Relaxed crystal structures

Cu2PtO4 (C2/m), relaxed in r2SCAN+U:
{"group": "C2/m", "cell": {"a": 5.99, "b": 8.715, "c": 3.076, "beta": 100.5}, "sites": [["Pt", "2a", 0, 0, 0], ["Cu", "4f", 0.25, 0.25, 0.5], ["O", "4i", 0.2214, 0, 0.5793], ["O", "4g", 0, 0.2296, 0]]}

Cu2TiO4 (C2/m), relaxed in r2SCAN+U:
{"group": "C2/m", "cell": {"a": 6.3, "b": 8.144, "c": 3.042, "beta": 101.12}, "sites": [["Ti", "2a", 0, 0, 0], ["Cu", "4f", 0.25, 0.25, 0.5], ["O", "4i", 0.2095, 0, 0.5644], ["O", "4g", 0, 0.2341, 0]]}

Cu2O(SeO4) (C2/c), relaxed in r2SCAN+U:
{"group": "C2/c", "cell": {"a": 7.891, "b": 8.034, "c": 7.239, "beta": 125.96}, "sites": [["Cu", "4c", 0.25, 0.25, 0], ["Cu", "4b", 0, 0.5, 0], ["Se", "4e", 0, 0.1049, 0.25], ["O", "4e", 0, 0.6223, 0.25], ["O", "8f", 0.8022, 0.972, 0.1544], ["O", "8f", 0.981, 0.2177, 0.0527]]}

PbCu2O3 (C2/c), relaxed in r2SCAN+U:
{"group": "C2/c", "cell": {"a": 8.104, "b": 8.204, "c": 6.16, "beta": 127}, "sites": [["Cu", "4c", 0.25, 0.25, 0], ["Cu", "4b", 0, 0.5, 0], ["Pb", "4e", 0, 0.1199, 0.25], ["O", "4e", 0, 0.6391, 0.25], ["O", "8f", 0.7948, 0.9331, 0.2432]]}

YCuO3 (Pnma), relaxed in SCAN:
{"group": "Pbnm", "cell": {"a": 5.191, "b": 6.212, "c": 6.949}, "sites": [["Y", "4c", 0.9755, 0.1039, 0.25], ["Cu", "4b", 0.5, 0, 0], ["O", "4c", 0.119, 0.4556, 0.25], ["O", "8d", 0.7077, 0.3449, 0.0495]]}

PbCuO2 (Imma), relaxed in SCAN:
{"group": "Imma", "cell": {"a": 8.768, "b": 5.377, "c": 4.777}, "sites": [["Pb", "4e", 0, 0.25, 0.7618], ["Cu", "4c", 0.25, 0.25, 0.25], ["O", "8f", 0.3367, 0, 0]]}

AgCuO2 (C2), relaxed in r2SCAN+U:
{"group": "C2", "cell": {"a": 11.334, "b": 4.497, "c": 4.177, "beta": 109.89}, "sites": [["Ag", "4c", 0.1256, 0, 0.375], ["Cu", "4c", 0.1246, 0.5049, 0.8723], ["O", "2a", 0, 0.2822, 0], ["O", "2b", 0, 0.7074, 0.5], ["O", "4c", 0.2497, 0.2611, 0.2052]]}

CuHgO2 (P41212), relaxed in r2SCAN+U:
{"group": "P4_12_12", "cell": {"a": 4.591, "c": 10.695}, "sites": [["Cu", "4a", 0.2183, 0.2183, 0], ["Hg", "4a", 0.6735, 0.6735, 0], ["O", "8b", 0.4137, 0.9335, 0.1037]]}
